Relaxed surfaces of MgCl2 (R-3m)

Miller indices refer to the conventional cell with roughly a = 3.6 Å, c = 17.4 Å. A slab's termination, or an adsorbate's site, needn't be the most stable one. Unless it was free, the lattice is the bulk crystal's, which may come from another functional.

A (10-14) slab (14 Cl and 7 Mg atoms), relaxed in r2SCAN+rVV10:
21
Lattice="3.6238 0 0 0 7.183 0 0 0 29.7323" pbc="T T F"
Cl 0 3.718 6.841
Cl 0 6.991 7.27
Mg 1.812 5.181 7.371
Mg 0 0.01 9.749
Cl 1.812 1.725 9.797
Cl 1.812 5.448 9.796
Cl 0 0.123 12.252
Mg 1.812 1.839 12.303
Cl 0 3.557 12.368
Cl 1.812 1.937 14.805
Mg 0 3.656 14.866
Cl 1.812 5.376 14.927
Cl 0 3.756 17.364
Mg 1.812 5.474 17.429
Cl 0 0.006 17.48
Cl 1.812 1.864 19.936
Cl 1.812 5.588 19.935
Mg 0 0.12 19.983
Mg 1.812 2.132 22.361
Cl 0 0.322 22.462
Cl 0 3.594 22.891

A (10-14) slab (18 Cl and 9 Mg atoms), relaxed in r2SCAN+rVV10 with the first 9 atoms held:
27
Lattice="3.6238 0 0 0 7.183 0 0 0 34.8339" pbc="T T F"
Cl 1.812 1.935 14.812
Mg 0 3.656 14.866
Cl 1.812 5.377 14.92
Cl 0 3.764 17.363
Mg 1.812 5.484 17.417
Cl 0 0.022 17.471
Cl 1.812 5.592 19.914
Mg 0 0.13 19.968
Cl 1.812 1.85 20.021
Cl 0 3.697 6.865
Cl 0 6.97 7.271
Mg 1.812 5.165 7.384
Mg 0 0.007 9.751
Cl 1.812 1.72 9.801
Cl 1.812 5.445 9.805
Cl 0 0.117 12.257
Mg 1.812 1.83 12.312
Cl 0 3.548 12.37
Cl 0 0.238 22.463
Mg 1.812 1.956 22.522
Cl 0 3.668 22.577
Cl 1.812 2.066 25.033
Cl 1.812 5.524 25.029
Mg 0 3.779 25.083
Mg 1.812 5.804 27.45
Cl 0 3.999 27.563
Cl 0 0.089 27.969
